Relaxed structures from a DFT study of C on Si's site near the interface of SiO2 on 4H-SiC(1-100)

They can include metastable forms and reference structures, such as a clean host or a free molecule. Learned potentials proposed many of the starting structures, and made any amorphous part.

A periodic cell (C81H4O69Si111, charge +1, net moment 1 μB), relaxed in HSE06:
265
Lattice="12.3112 0 0 0 10.0772 0 -0.1149 0.7693 25.09" pbc="T T T"
Si 7.623 5.173 0.194
Si 4.526 5.288 0.187
C 7.765 7.079 0.202
C 1.488 7.189 0.248
C 4.608 7.201 0.161
H 3.036 10.039 0.185
Si 1.478 5.3 0.329
Si 10.742 5.151 0.374
C 10.74 7.043 0.378
Si 3.027 2.795 1.138
C 6.073 4.587 1.068
Si 3.056 7.771 1.131
Si 6.166 7.779 1.056
Si 6.094 2.701 1.155
Si 9.18 2.705 1.247
Si 12.292 2.655 1.174
C 9.144 4.549 1.153
C 12.297 4.542 1.193
C 3.034 4.687 1.202
Si 9.211 7.764 1.206
Si 12.278 7.766 1.189
C 3.042 9.64 1.209
C 12.232 9.645 1.21
C 6.166 9.663 1.175
C 9.188 9.661 1.198
Si 1.497 0.203 2.048
Si 4.592 0.213 2.029
C 1.528 2.096 2.046
C 4.55 2.113 2.022
Si 7.661 0.199 2.102
Si 10.719 0.193 2.106
C 7.628 2.095 2.089
C 10.739 2.088 2.088
Si 6.106 5.229 2.884
Si 9.168 5.221 2.931
C 6.145 7.127 2.86
C 3.05 7.15 2.925
Si 12.275 5.21 2.958
Si 3.043 5.264 2.958
C 9.2 7.116 2.959
C 12.278 7.109 2.951
Si 1.509 2.715 3.822
Si 4.569 2.723 3.808
Si 7.644 2.717 3.844
Si 10.733 2.712 3.842
C 4.583 4.614 3.823
C 7.63 4.605 3.829
C 10.717 4.599 3.83
Si 7.658 7.746 3.813
Si 10.739 7.74 3.839
Si 1.505 7.758 3.818
Si 4.601 7.765 3.779
C 1.496 9.646 3.829
C 4.592 9.654 3.813
C 1.508 4.605 3.852
C 7.661 9.634 3.86
C 10.728 9.629 3.864
Si 3.044 0.199 4.694
Si 6.118 0.203 4.712
Si 9.196 0.191 4.739
Si 12.273 0.193 4.719
C 3.042 2.093 4.711
C 6.104 2.097 4.714
C 9.192 2.088 4.731
C 12.275 2.09 4.714
Si 1.489 5.24 5.612
Si 4.585 5.244 5.592
Si 7.64 5.238 5.61
Si 10.717 5.234 5.601
C 1.497 7.132 5.602
C 4.59 7.139 5.573
C 7.657 7.129 5.595
C 10.731 7.123 5.615
Si 3.035 2.712 6.476
Si 6.117 2.72 6.48
Si 9.196 2.712 6.5
Si 12.263 2.713 6.476
C 3.048 4.603 6.499
C 6.093 4.609 6.524
C 9.185 4.603 6.503
C 12.254 4.603 6.495
Si 3.043 7.764 6.454
Si 6.127 7.764 6.461
Si 9.195 7.751 6.492
Si 12.265 7.751 6.493
C 9.201 9.639 6.512
C 12.27 9.638 6.496
C 3.041 9.652 6.477
C 6.12 9.651 6.488
C 1.485 2.088 7.35
C 4.582 2.114 7.365
C 7.652 2.09 7.373
C 10.742 2.093 7.396
Si 1.494 10.273 7.36
Si 4.581 10.275 7.358
Si 7.662 10.274 7.376
Si 10.741 10.271 7.392
Si 2.983 5.261 8.243
C 3.029 7.134 8.233
C 6.142 7.139 8.233
Si 9.185 5.232 8.279
Si 12.231 5.231 8.264
Si 6.108 5.268 8.292
C 9.195 7.124 8.274
C 12.256 7.122 8.28
Si 1.47 2.695 9.109
Si 4.575 2.728 9.127
Si 7.653 2.707 9.142
C 1.468 4.591 9.129
Si 4.601 7.716 9.086
Si 1.489 7.762 9.128
C 1.488 9.639 9.14
C 4.584 9.602 9.121
Si 10.742 2.71 9.178
C 7.633 4.597 9.156
C 10.714 4.603 9.209
Si 10.718 7.749 9.181
Si 7.664 7.755 9.151
C 7.668 9.637 9.151
C 10.749 9.636 9.173
C 4.542 4.699 9.32
C 3.037 2.04 9.89
C 6.099 2.084 10.003
C 9.192 2.067 10.016
Si 3.049 10.225 9.984
Si 6.112 10.251 9.998
Si 9.211 10.263 10.044
C -0.019 2.099 10.095
Si -0.033 10.273 10.074
C 4.204 5.375 10.616
C 4.549 6.874 10.809
Si 7.681 5.231 10.911
Si 1.46 5.264 10.863
C 1.492 7.134 10.907
C 7.664 7.114 10.93
Si 10.743 5.246 11.007
C 10.703 7.139 10.989
C 3.226 4.71 11.534
Si 3.09 2.732 11.552
Si 3.087 7.693 11.722
C 3.082 9.556 11.749
C 6.098 9.59 11.743
Si 9.235 2.646 11.784
Si 6.09 2.669 11.775
C 9.196 4.529 11.827
Si 6.137 7.683 11.826
Si -0.044 7.768 11.804
C 9.226 9.665 11.831
Si 0.007 2.747 11.904
C -0.002 4.641 11.903
Si 9.166 7.798 11.87
C -0.011 9.63 11.871
C 6.495 4.435 12.069
C 1.664 2.098 12.611
C 4.519 2.081 12.574
Si 4.582 10.257 12.633
C 7.65 2.045 12.668
C 10.766 2.072 12.702
Si 1.587 10.235 12.66
Si 7.642 10.25 12.657
Si 10.771 10.282 12.786
O 8.938 4.806 13.241
O 3.366 6.995 13.187
Si 3.122 5.399 13.325
O -0.049 7.093 13.295
O 6.358 7.407 13.45
O 8.939 7.499 13.483
Si 0.151 5.502 13.588
H 10.683 2.463 13.725
Si 7.418 4.302 13.683
O 2.141 2.554 13.907
O 7.494 2.674 13.97
O 1.682 5.248 14.014
H 4.602 9.825 14.042
Si 3.779 2.789 14.099
O 4.086 4.414 14.176
O 7.569 9.642 14.163
O 1.759 9.738 14.188
Si 7.633 8.021 14.334
O 10.831 9.822 14.35
O 11.524 5.064 14.812
O 6.841 5.023 14.971
O 4.213 2.124 15.467
Si 1.791 9.004 15.634
O 2.812 7.737 15.71
O 7.677 7.775 15.929
O 0.265 8.529 15.915
Si 11.211 9.412 15.88
O 11.062 3.075 16.443
Si 11.367 4.66 16.373
Si 6.151 5.154 16.433
O 5.093 6.387 16.373
O 9.975 8.673 16.568
O 2.321 10.097 16.711
O 11.546 0.607 16.791
Si 4.015 7.509 16.793
Si 4.211 2.839 16.922
O 5.5 3.78 16.97
O 10.094 5.402 17.019
O 4.653 9.008 17.047
O 2.965 3.853 17.093
O 0.454 4.919 17.181
Si 8.543 8.338 17.234
O 7.372 5.318 17.426
Si 11.727 2.02 17.475
O 0.963 2.411 17.719
Si 3.624 10.129 17.687
O 4.207 1.55 17.899
Si 1.551 3.914 17.86
Si 8.831 5.527 18.034
O 7.805 9.617 17.956
O 3.305 7.083 18.187
O 8.771 7.143 18.335
O 11.06 2.129 18.93
O 3.218 9.571 19.149
O 8.957 4.356 19.161
O 1.843 4.313 19.391
Si 3.358 7.996 19.531
Si 8.03 10.198 19.495
O 9.599 9.786 19.632
O 7.906 1.785 19.771
O 4.827 7.76 20.143
Si 8.581 3.243 20.318
O 2.093 7.607 20.428
O 11.707 8.158 20.35
Si 11.296 2.153 20.535
O 7.015 9.313 20.457
Si 10.684 9.37 20.75
Si 1.22 4.335 20.883
O 0.207 3.084 21.016
O 11.55 10.714 21.048
O 9.918 2.773 21.102
O 0.417 5.739 21.055
Si 0.631 7.347 21.058
Si 6.112 8.071 21.067
O 6.937 6.684 21.26
O 7.801 4.188 21.426
O 2.438 4.143 21.966
O 9.694 8.97 21.955
Si 7.804 5.646 22.17
O 9.24 6.426 22.37
O 5.482 8.367 22.521
O 0.65 7.901 22.565
Si 9.379 7.892 23.079
O 2.935 8.99 23.137
Si 2.741 4.511 23.51
Si 4.475 8.944 23.617
O 7.317 5.466 23.723
Si 1.405 8.8 23.65
O 0.754 10.304 23.703
O 4.087 5.424 23.775
O 4.968 10.505 23.757
O 7.643 0.911 23.883
O 10.486 0.878 23.917
O 1.455 5.42 23.928
O 8.008 8.245 23.923
H 10.674 5.494 24.058
O 10.651 8.115 24.064
Si 11.976 1.043 24.581
Si 6.17 1.129 24.571
Si 9.064 1.217 24.622
O 2.859 3.269 24.589
O -0.097 2.658 24.79
O 5.956 2.735 24.77
O 9.073 2.836 24.839

A periodic cell (C81H4O69Si111), relaxed in HSE06:
265
Lattice="12.3112 0 0 0 10.0772 0 -0.1149 0.7693 25.09" pbc="T T T"
Si 7.632 5.163 0.2
Si 4.534 5.277 0.193
C 7.773 7.069 0.214
C 4.616 7.19 0.17
H 3.045 10.025 0.193
Si 1.487 5.29 0.337
C 1.499 7.18 0.26
Si 10.755 5.142 0.38
C 10.75 7.034 0.386
Si 3.035 2.783 1.141
C 6.082 4.574 1.069
Si 3.066 7.759 1.147
Si 6.175 7.767 1.071
Si 12.304 2.645 1.18
Si 6.104 2.689 1.159
Si 9.192 2.693 1.249
C -0.002 4.532 1.198
C 9.156 4.538 1.152
C 3.043 4.675 1.205
Si 9.222 7.752 1.218
Si 12.289 7.756 1.202
C 3.052 9.627 1.217
C 9.199 9.649 1.203
C 12.243 9.635 1.216
C 6.176 9.651 1.182
Si 4.601 0.2 2.04
C 1.538 2.084 2.049
C 4.558 2.099 2.021
Si 1.508 0.191 2.06
Si 7.672 0.186 2.11
Si 10.731 0.182 2.114
C 7.639 2.083 2.087
C 10.751 2.076 2.088
Si 6.116 5.214 2.891
Si 9.184 5.208 2.936
C 3.062 7.135 2.934
C 6.156 7.113 2.868
Si 3.053 5.248 2.967
Si 12.293 5.197 2.969
C 9.214 7.104 2.966
C 12.294 7.097 2.959
Si 1.522 2.703 3.831
Si 4.577 2.707 3.812
Si 7.656 2.703 3.845
Si 10.749 2.7 3.846
C 4.592 4.598 3.823
C 7.645 4.591 3.823
C 10.734 4.587 3.829
Si 1.521 7.743 3.837
Si 4.611 7.749 3.795
Si 7.67 7.731 3.825
Si 10.755 7.728 3.849
C 1.508 9.631 3.837
C 4.602 9.638 3.818
C 1.523 4.593 3.865
C 7.674 9.62 3.862
C 10.743 9.616 3.867
Si 3.055 0.182 4.71
Si 6.129 0.185 4.72
Si 9.21 0.178 4.743
Si 12.286 0.18 4.732
C 3.052 2.078 4.713
C 6.116 2.078 4.704
C 9.207 2.075 4.724
C 12.288 2.078 4.719
Si 1.516 5.223 5.641
Si 4.592 5.224 5.6
Si 7.656 5.222 5.608
Si 10.742 5.221 5.604
C 1.518 7.117 5.619
C 4.603 7.12 5.581
C 7.671 7.114 5.599
C 10.752 7.111 5.618
Si 3.048 2.701 6.484
Si 6.125 2.7 6.472
Si 9.214 2.701 6.494
Si 12.279 2.703 6.49
C 3.07 4.591 6.528
C 6.108 4.587 6.497
C 9.209 4.59 6.484
C 12.272 4.592 6.507
Si -0.027 7.737 6.51
Si 3.064 7.738 6.488
Si 6.137 7.742 6.478
Si 9.213 7.738 6.496
C -0.027 9.625 6.503
C 3.053 9.629 6.487
C 6.133 9.63 6.489
C 9.218 9.626 6.508
C 4.59 2.087 7.348
C 7.669 2.073 7.349
C 1.498 2.073 7.357
C 10.753 2.084 7.399
Si 4.592 10.25 7.371
Si 1.509 10.257 7.377
Si 7.676 10.259 7.37
Si 10.755 10.262 7.399
C 6.155 7.111 8.24
Si 3.064 5.224 8.322
Si 6.115 5.227 8.273
Si 9.213 5.222 8.26
Si 12.262 5.221 8.289
C -0.035 7.113 8.293
C 3.059 7.11 8.267
C 9.217 7.115 8.269
Si 1.49 2.686 9.123
Si 4.594 2.723 9.104
Si 7.665 2.698 9.112
C 1.492 4.576 9.144
C 7.661 4.583 9.073
Si 4.626 7.67 9.148
Si 7.682 7.746 9.144
C 4.598 9.57 9.129
C 7.687 9.628 9.138
Si 10.753 2.71 9.187
C 10.726 4.601 9.214
Si 1.517 7.74 9.151
Si 10.734 7.744 9.187
C 1.503 9.623 9.152
C 10.759 9.634 9.176
C 4.611 4.653 9.334
C 3.057 2.027 9.897
C 6.108 2.042 9.929
C 9.195 2.081 10.019
Si 3.068 10.207 9.999
Si 6.126 10.238 9.979
Si 9.218 10.275 10.041
C -0.011 2.09 10.101
Si -0.02 10.265 10.081
Si 7.602 5.235 10.799
Si 1.538 5.235 10.892
C 4.626 5.209 10.911
C 4.666 6.889 10.908
C 1.525 7.118 10.923
C 7.688 7.125 10.918
Si 10.708 5.256 11.018
C 10.715 7.151 10.996
Si 3.082 2.725 11.57
C 3.234 4.654 11.616
Si 6.03 2.691 11.65
C 6.039 4.594 11.689
Si 3.14 7.639 11.744
C 6.123 9.624 11.732
Si 9.191 2.695 11.791
C 9.065 4.571 11.763
Si 6.164 7.728 11.809
Si -0.019 7.756 11.806
C 3.095 9.524 11.764
C 9.215 9.704 11.829
Si -0.001 2.75 11.909
C -0.017 4.641 11.902
Si 9.172 7.822 11.864
C -0.012 9.624 11.88
C 1.65 2.071 12.617
C 4.521 2.063 12.558
C 7.557 2.147 12.59
Si 4.596 10.252 12.621
Si 7.622 10.334 12.639
C 10.735 2.097 12.7
Si 1.595 10.216 12.658
Si 10.761 10.298 12.781
O 8.559 4.987 13.079
O 3.339 6.932 13.223
O -0.038 7.088 13.302
Si 7.005 4.501 13.432
Si 3.094 5.331 13.366
O 6.398 7.481 13.443
O 8.98 7.581 13.495
Si 0.139 5.492 13.582
H 10.679 2.481 13.728
O 7.201 2.888 13.798
O 2.146 2.505 13.915
H 4.632 9.815 14.031
Si 3.785 2.749 14.096
O 1.645 5.206 14.064
O 1.754 9.735 14.199
O 7.588 9.733 14.156
O 4.045 4.371 14.271
Si 7.658 8.107 14.311
O 10.822 9.844 14.357
O 6.552 5.149 14.802
O 11.472 5.079 14.799
O 4.216 2.079 15.474
Si 1.782 9.017 15.644
O 2.806 7.753 15.736
O 7.661 7.846 15.906
O 0.254 8.547 15.934
Si 11.198 9.425 15.88
Si 6.112 5.166 16.349
O 11.059 3.103 16.45
Si 11.386 4.685 16.365
O 5.086 6.415 16.488
O 9.971 8.685 16.597
O 2.306 10.11 16.732
O 11.528 0.626 16.791
Si 3.993 7.535 16.834
Si 4.225 2.837 16.904
O 5.508 3.79 16.946
O 2.981 3.849 17.098
O 0.493 4.928 17.142
O 7.483 5.251 17.144
O 10.175 5.453 17.088
O 4.639 9.028 17.09
Si 8.516 8.358 17.221
Si 11.722 2.038 17.468
O 0.959 2.422 17.722
Si 3.609 10.156 17.707
Si 1.564 3.92 17.847
O 4.211 1.571 17.916
Si 8.816 5.524 17.964
O 7.794 9.637 17.963
O 3.251 7.126 18.219
O 8.671 7.128 18.301
O 11.052 2.143 18.925
O 8.858 4.366 19.116
O 3.201 9.615 19.18
O 1.837 4.326 19.384
Si 8.017 10.208 19.5
Si 3.338 8.039 19.555
O 9.585 9.793 19.646
O 7.888 1.792 19.777
O 4.813 7.787 20.152
Si 8.55 3.264 20.297
O 11.701 8.184 20.375
Si 11.282 2.182 20.527
O 2.087 7.651 20.471
O 7.006 9.324 20.467
Si 10.671 9.392 20.767
Si 1.219 4.349 20.877
O 0.197 3.105 21.012
O 0.418 5.756 21.05
O 11.522 0.668 21.059
O 9.904 2.824 21.071
Si 0.624 7.365 21.08
Si 6.104 8.081 21.073
O 6.928 6.691 21.257
O 7.784 4.201 21.42
O 2.435 4.151 21.963
O 9.686 8.984 21.972
Si 7.798 5.657 22.168
O 9.236 6.436 22.36
O 5.484 8.362 22.532
O 0.639 7.895 22.593
Si 9.377 7.894 23.088
O 2.94 8.979 23.147
Si 2.744 4.509 23.511
Si 4.479 8.935 23.633
O 7.321 5.469 23.723
Si 1.411 8.792 23.669
O 0.765 10.299 23.71
O 4.093 5.419 23.775
O 4.974 10.496 23.766
O 7.653 0.899 23.889
O 10.497 0.869 23.924
O 1.46 5.419 23.93
O 8.006 8.238 23.932
H 10.689 5.495 24.059
O 10.65 8.109 24.072
Si 11.986 1.034 24.591
Si 6.179 1.117 24.581
Si 9.074 1.206 24.631
O 2.862 3.264 24.585
O -0.086 2.65 24.793
O 5.966 2.723 24.772
O 9.084 2.825 24.84

A periodic cell (C81H4O69Si111, charge -1, net moment 1 μB), relaxed in HSE06:
265
Lattice="12.3112 0 0 0 10.0772 0 -0.1149 0.7693 25.09" pbc="T T T"
Si 7.622 5.17 0.198
Si 4.525 5.286 0.191
C 7.765 7.077 0.204
C 1.487 7.189 0.249
C 4.608 7.2 0.162
H 3.036 10.038 0.187
Si 1.475 5.299 0.333
Si 10.739 5.15 0.378
C 10.739 7.042 0.38
Si 3.025 2.792 1.141
C 6.073 4.584 1.064
Si 3.056 7.77 1.141
Si 6.166 7.777 1.066
Si 6.094 2.699 1.159
Si 12.29 2.654 1.178
C 9.142 4.547 1.152
C 12.294 4.541 1.189
C 3.032 4.686 1.199
Si 9.21 7.762 1.213
Si 12.276 7.765 1.197
C 3.042 9.638 1.21
C 12.23 9.644 1.212
C 6.166 9.661 1.177
C 9.187 9.659 1.201
Si 9.179 2.702 1.251
Si 4.59 0.211 2.039
C 1.526 2.094 2.042
C 4.548 2.11 2.019
Si 1.497 0.201 2.056
Si 7.66 0.197 2.112
Si 10.718 0.192 2.115
C 7.627 2.093 2.088
C 10.738 2.086 2.087
Si 6.105 5.226 2.892
Si 9.166 5.219 2.939
C 3.049 7.148 2.924
C 6.145 7.125 2.86
C 12.276 7.108 2.95
Si 12.271 5.207 2.962
Si 3.04 5.26 2.964
C 9.198 7.115 2.959
Si 1.508 2.715 3.827
Si 4.567 2.721 3.815
C 1.502 4.604 3.842
C 4.581 4.611 3.818
C 7.629 4.603 3.827
C 10.714 4.598 3.827
Si 7.656 7.742 3.827
Si 10.737 7.738 3.849
Si 1.504 7.756 3.828
Si 4.599 7.762 3.792
C 1.495 9.644 3.828
C 4.591 9.651 3.813
Si 7.642 2.715 3.852
Si 10.732 2.71 3.85
C 7.66 9.632 3.861
C 10.727 9.627 3.865
Si 3.043 0.197 4.706
Si 6.117 0.199 4.726
Si 12.273 0.192 4.73
C 3.04 2.091 4.706
C 6.103 2.093 4.71
C 9.191 2.087 4.73
C 12.275 2.089 4.711
Si 9.194 0.189 4.752
Si 1.489 5.236 5.614
Si 4.577 5.239 5.603
Si 7.635 5.234 5.622
Si 10.714 5.231 5.611
C 1.496 7.132 5.598
C 4.589 7.136 5.572
C 7.655 7.126 5.597
C 10.729 7.122 5.614
Si 3.035 2.719 6.482
Si 6.114 2.719 6.489
Si 9.193 2.711 6.511
Si 12.264 2.714 6.486
C 3.032 4.606 6.479
C 6.093 4.606 6.515
C 9.182 4.601 6.502
C 12.251 4.603 6.487
Si 9.192 7.747 6.506
Si 12.266 7.749 6.502
Si 3.042 7.76 6.469
Si 6.123 7.755 6.484
C 6.119 9.646 6.489
C 9.2 9.636 6.513
C 12.27 9.637 6.495
C 3.041 9.65 6.476
C 1.486 2.088 7.348
C 4.58 2.113 7.358
C 7.651 2.086 7.37
C 10.742 2.091 7.393
Si 1.496 10.273 7.371
Si 4.581 10.28 7.372
Si 7.659 10.27 7.391
Si 10.741 10.27 7.402
C 3.03 7.134 8.229
C 6.136 7.129 8.242
Si 3.015 5.247 8.26
Si 6.094 5.246 8.313
Si 9.177 5.227 8.299
Si 12.237 5.229 8.271
C 9.194 7.122 8.274
C 12.257 7.122 8.275
Si 1.48 2.705 9.117
Si 4.593 2.752 9.131
C 1.464 4.593 9.115
Si 4.591 7.719 9.113
Si 1.498 7.754 9.134
C 1.492 9.639 9.14
C 4.588 9.61 9.12
Si 7.646 2.71 9.154
Si 10.742 2.712 9.187
C 7.635 4.594 9.153
C 10.718 4.603 9.202
Si 7.659 7.741 9.173
Si 10.719 7.745 9.186
C 7.667 9.631 9.153
C 10.75 9.634 9.171
C 4.522 4.689 9.257
C 3.045 2.049 9.891
C 6.103 2.084 10.006
C 9.195 2.064 10.011
Si 3.057 10.235 9.991
Si 6.114 10.258 10.021
Si 9.208 10.263 10.049
C -0.016 2.098 10.092
Si -0.029 10.274 10.075
C 4.196 5.388 10.606
C 4.555 6.903 10.815
Si 1.488 5.247 10.873
C 1.495 7.132 10.902
C 7.679 7.098 10.932
Si 7.64 5.182 10.953
Si 10.742 5.241 11.014
C 10.712 7.139 10.983
C 3.168 4.693 11.542
Si 3.103 2.753 11.562
Si 3.102 7.686 11.707
Si 9.221 2.656 11.787
Si 6.115 2.756 11.779
C 9.209 4.536 11.804
Si 6.126 7.628 11.825
Si -0.033 7.762 11.792
C 3.083 9.558 11.752
C 6.108 9.57 11.752
C 9.228 9.659 11.831
Si 0.008 2.754 11.905
C -0.009 4.644 11.894
Si 9.164 7.787 11.858
C -0.009 9.628 11.868
C 6.397 4.511 12.058
C 1.664 2.095 12.607
C 4.535 2.079 12.568
Si 1.594 10.242 12.646
Si 4.597 10.264 12.622
C 7.642 2.033 12.66
C 10.766 2.07 12.694
Si 7.637 10.257 12.66
Si 10.768 10.283 12.772
O 8.922 4.81 13.217
O 3.353 6.974 13.177
Si 3.133 5.365 13.304
O -0.045 7.094 13.291
O 6.369 7.417 13.472
O 8.963 7.504 13.484
Si 7.352 4.334 13.585
Si 0.165 5.498 13.565
H 10.674 2.463 13.715
O 2.142 2.536 13.911
O 7.469 2.704 13.945
O 1.683 5.244 14.02
H 4.599 9.821 14.032
Si 3.787 2.782 14.081
O 4.059 4.403 14.238
O 7.596 9.643 14.175
O 1.744 9.741 14.185
Si 7.647 8.021 14.316
O 10.84 9.826 14.351
O 11.533 5.076 14.808
O 6.877 5.021 14.961
O 4.195 2.101 15.464
Si 1.795 9.006 15.616
O 2.818 7.742 15.71
O 7.696 7.774 15.925
O 0.273 8.531 15.931
Si 11.22 9.414 15.867
O 11.069 3.079 16.442
Si 11.371 4.666 16.353
Si 6.165 5.143 16.389
O 5.104 6.385 16.377
O 9.994 8.682 16.588
O 2.324 10.094 16.708
O 11.553 0.606 16.797
Si 4.027 7.506 16.775
Si 4.217 2.838 16.896
O 5.504 3.778 16.954
O 10.099 5.398 17.02
O 4.662 9.005 17.049
O 2.974 3.851 17.11
O 0.451 4.918 17.189
Si 8.551 8.334 17.217
O 7.358 5.315 17.432
Si 11.732 2.022 17.465
O 0.965 2.412 17.734
Si 3.632 10.134 17.669
O 4.215 1.554 17.896
Si 1.555 3.916 17.854
Si 8.822 5.527 18.012
O 7.812 9.612 17.958
O 3.313 7.085 18.179
O 8.774 7.141 18.33
O 11.06 2.132 18.926
O 3.227 9.58 19.141
O 8.954 4.359 19.155
O 1.84 4.319 19.392
Si 3.362 8.005 19.511
Si 8.03 10.198 19.487
O 9.6 9.797 19.642
O 7.902 1.786 19.769
O 4.825 7.765 20.145
Si 8.579 3.249 20.305
O 2.098 7.618 20.418
O 11.712 8.17 20.352
Si 11.293 2.161 20.526
O 7.016 9.316 20.46
Si 10.687 9.379 20.753
Si 1.219 4.342 20.879
O 11.551 0.647 21.05
O 0.199 3.097 21.017
O 9.913 2.777 21.095
O 0.42 5.75 21.055
Si 0.64 7.358 21.054
Si 6.109 8.075 21.066
O 6.933 6.686 21.262
O 7.8 4.191 21.421
O 2.434 4.147 21.967
O 9.701 8.971 21.958
Si 7.804 5.649 22.167
O 9.241 6.431 22.358
O 5.479 8.369 22.52
O 0.659 7.908 22.561
Si 9.381 7.891 23.081
O 2.936 8.997 23.141
Si 2.737 4.516 23.513
Si 4.476 8.943 23.625
O 7.322 5.468 23.72
Si 1.406 8.802 23.658
O 0.751 10.305 23.703
O 4.085 5.427 23.771
O 4.973 10.504 23.756
O 7.644 0.908 23.886
O 10.485 0.876 23.919
O 1.452 5.426 23.925
O 8.008 8.241 23.92
H 10.667 5.503 24.057
O 10.652 8.111 24.064
Si 11.974 1.041 24.589
Si 6.171 1.126 24.58
Si 9.064 1.215 24.631
O 2.856 3.271 24.585
O -0.1 2.657 24.788
O 5.957 2.733 24.769
O 9.073 2.834 24.84
